Relaxed crystal structures

Cu3Hg4Ga (P4/mmm), relaxed in r2SCAN:
{"group": "P4/mmm", "cell": {"a": 3.018, "c": 15.391}, "sites": [["Ga", "1a", 0, 0, 0], ["Cu", "2h", 0.5, 0.5, 0.0916], ["Hg", "2g", 0, 0, 0.2157], ["Hg", "2h", 0.5, 0.5, 0.3831], ["Cu", "1b", 0, 0, 0.5]]}

PdCu5Au6 (P4/mmm), relaxed in r2SCAN:
{"group": "P4/mmm", "cell": {"a": 2.871, "c": 21.583}, "sites": [["Pd", "1a", 0, 0, 0], ["Cu", "2h", 0.5, 0.5, 0.0748], ["Au", "2g", 0, 0, 0.1555], ["Cu", "2h", 0.5, 0.5, 0.2374], ["Au", "2g", 0, 0, 0.3182], ["Au", "2h", 0.5, 0.5, 0.4189], ["Cu", "1b", 0, 0, 0.5]]}

Pd2Cu8AgAu13 (P4mm), relaxed in r2SCAN:
{"group": "P4mm", "cell": {"a": 5.702, "c": 11.297}, "sites": [["Ag", "1a", 0, 0, -0.004], ["Au", "1b", 0.5, 0.5, -0.0017], ["Au", "2c", 0.5, 0, 0.001], ["Cu", "4d", 0.2522, 0.2522, 0.1556], ["Au", "1a", 0, 0, 0.3029], ["Au", "1b", 0.5, 0.5, 0.3082], ["Pd", "2c", 0.5, 0, 0.307], ["Au", "4d", 0.2492, 0.2492, 0.4922], ["Cu", "1a", 0, 0, 0.6496], ["Cu", "1b", 0.5, 0.5, 0.648], ["Cu", "2c", 0.5, 0, 0.6488], ["Au", "4d", 0.2499, 0.2499, 0.8059]]}

Pd2Cu10AgAu11 (P4mm), relaxed in r2SCAN:
{"group": "P4mm", "cell": {"a": 5.648, "c": 11.165}, "sites": [["Ag", "1a", 0, 0, -0.0053], ["Au", "1b", 0.5, 0.5, 0.0007], ["Au", "2c", 0.5, 0, 0.0009], ["Cu", "4d", 0.2495, 0.2495, 0.1596], ["Cu", "1a", 0, 0, 0.3035], ["Cu", "1b", 0.5, 0.5, 0.3057], ["Pd", "2c", 0.5, 0, 0.3017], ["Au", "4d", 0.2497, 0.2497, 0.4783], ["Cu", "1a", 0, 0, 0.6404], ["Cu", "1b", 0.5, 0.5, 0.639], ["Cu", "2c", 0.5, 0, 0.6399], ["Au", "4d", 0.2501, 0.2501, 0.801]]}

PdCu6Au6Zn3 (P4/mmm), relaxed in r2SCAN:
{"group": "P4/mmm", "cell": {"a": 2.947, "c": 26.393}, "sites": [["Pd", "1a", 0, 0, 0], ["Zn", "2h", 0.5, 0.5, 0.0608], ["Cu", "2g", 0, 0, 0.1141], ["Cu", "2h", 0.5, 0.5, 0.1651], ["Au", "2g", 0, 0, 0.2281], ["Cu", "2h", 0.5, 0.5, 0.2917], ["Au", "2g", 0, 0, 0.3545], ["Au", "2h", 0.5, 0.5, 0.4343], ["Zn", "1b", 0, 0, 0.5]]}

Pd2Cu8AgAu13 (Cmm2), relaxed in r2SCAN:
{"group": "Cmm2", "cell": {"a": 8.059, "b": 8.055, "c": 11.317}, "sites": [["Ag", "2a", 0, 0, -0.0031], ["Au", "2b", 0, 0.5, -0.0003], ["Au", "4c", 0.25, 0.25, 0.0012], ["Cu", "4d", 0.2522, 0, 0.1571], ["Cu", "4e", 0, 0.2521, 0.1571], ["Au", "2a", 0, 0, 0.3099], ["Au", "2b", 0, 0.5, 0.3165], ["Au", "4c", 0.25, 0.25, 0.3136], ["Pd", "4d", 0.2493, 0, 0.4983], ["Au", "4e", 0, 0.2489, 0.4998], ["Cu", "2a", 0, 0, 0.6511], ["Cu", "2b", 0, 0.5, 0.6493], ["Cu", "4c", 0.25, 0.25, 0.6502], ["Au", "4d", 0.2503, 0, 0.8057], ["Au", "4e", 0, 0.2497, 0.8071]]}

Pd2Cu10AgAu11 (P4/mmm), relaxed in r2SCAN:
{"group": "P4/mmm", "cell": {"a": 5.753, "c": 21.458}, "sites": [["Pd", "1a", 0, 0, 0], ["Pd", "1c", 0.5, 0.5, 0], ["Pd", "2f", 0, 0.5, 0], ["Cu", "8r", 0.2496, 0.2496, 0.0748], ["Ag", "2g", 0, 0, 0.1567], ["Au", "2h", 0.5, 0.5, 0.1543], ["Au", "4i", 0, 0.5, 0.1543], ["Au", "8r", 0.2502, 0.2502, 0.2549], ["Cu", "2g", 0, 0, 0.3356], ["Cu", "2h", 0.5, 0.5, 0.3364], ["Cu", "4i", 0, 0.5, 0.336], ["Au", "8r", 0.2498, 0.2498, 0.4181], ["Cu", "1b", 0, 0, 0.5], ["Cu", "1d", 0.5, 0.5, 0.5], ["Cu", "2e", 0, 0.5, 0.5]]}

Ni2Cu10AgAu11 (P4/mmm), relaxed in r2SCAN:
{"group": "P4/mmm", "cell": {"a": 5.709, "c": 21.225}, "sites": [["Ni", "1a", 0, 0, 0], ["Ni", "1c", 0.5, 0.5, 0], ["Ni", "2f", 0, 0.5, 0], ["Cu", "8r", 0.2492, 0.2492, 0.0641], ["Ag", "2g", 0, 0, 0.1484], ["Au", "2h", 0.5, 0.5, 0.1455], ["Au", "4i", 0, 0.5, 0.1456], ["Au", "8r", 0.2502, 0.2502, 0.2486], ["Cu", "2g", 0, 0, 0.3314], ["Cu", "2h", 0.5, 0.5, 0.3322], ["Cu", "4i", 0, 0.5, 0.3317], ["Au", "8r", 0.2498, 0.2498, 0.4159], ["Cu", "1b", 0, 0, 0.5], ["Cu", "1d", 0.5, 0.5, 0.5], ["Cu", "2e", 0, 0.5, 0.5]]}

Pd2Cu10AgAu11 (P4/mmm), relaxed in r2SCAN:
{"group": "P4/mmm", "cell": {"a": 5.694, "c": 21.901}, "sites": [["Au", "4j", 0.2498, 0.2498, 0], ["Cu", "2g", 0, 0, 0.0822], ["Cu", "2h", 0.5, 0.5, 0.0818], ["Cu", "4i", 0, 0.5, 0.0819], ["Au", "8r", 0.2494, 0.2494, 0.1629], ["Ag", "2g", 0, 0, 0.2623], ["Au", "2h", 0.5, 0.5, 0.2611], ["Au", "4i", 0, 0.5, 0.2637], ["Cu", "8r", 0.2562, 0.2562, 0.3434], ["Au", "2g", 0, 0, 0.4178], ["Au", "2h", 0.5, 0.5, 0.4253], ["Pd", "4i", 0, 0.5, 0.4217], ["Cu", "4k", 0.242, 0.242, 0.5]]}

Pd2Cu10AgAu11 (P-4m2), relaxed in r2SCAN:
{"group": "P-4m2", "cell": {"a": 4.021, "c": 21.922}, "sites": [["Ag", "1a", 0, 0, 0], ["Au", "1b", 0.5, 0.5, 0], ["Au", "2g", 0, 0.5, 0.0987], ["Au", "2g", 0, 0.5, 0.9023], ["Cu", "2e", 0, 0, 0.1791], ["Cu", "2f", 0.5, 0.5, 0.1789], ["Pd", "2g", 0, 0.5, 0.2577], ["Au", "2g", 0, 0.5, 0.7422], ["Cu", "2e", 0, 0, 0.3364], ["Cu", "2f", 0.5, 0.5, 0.3364], ["Au", "2g", 0, 0.5, 0.4177], ["Au", "2g", 0, 0.5, 0.5815], ["Cu", "1c", 0.5, 0.5, 0.5], ["Cu", "1d", 0, 0, 0.5]]}
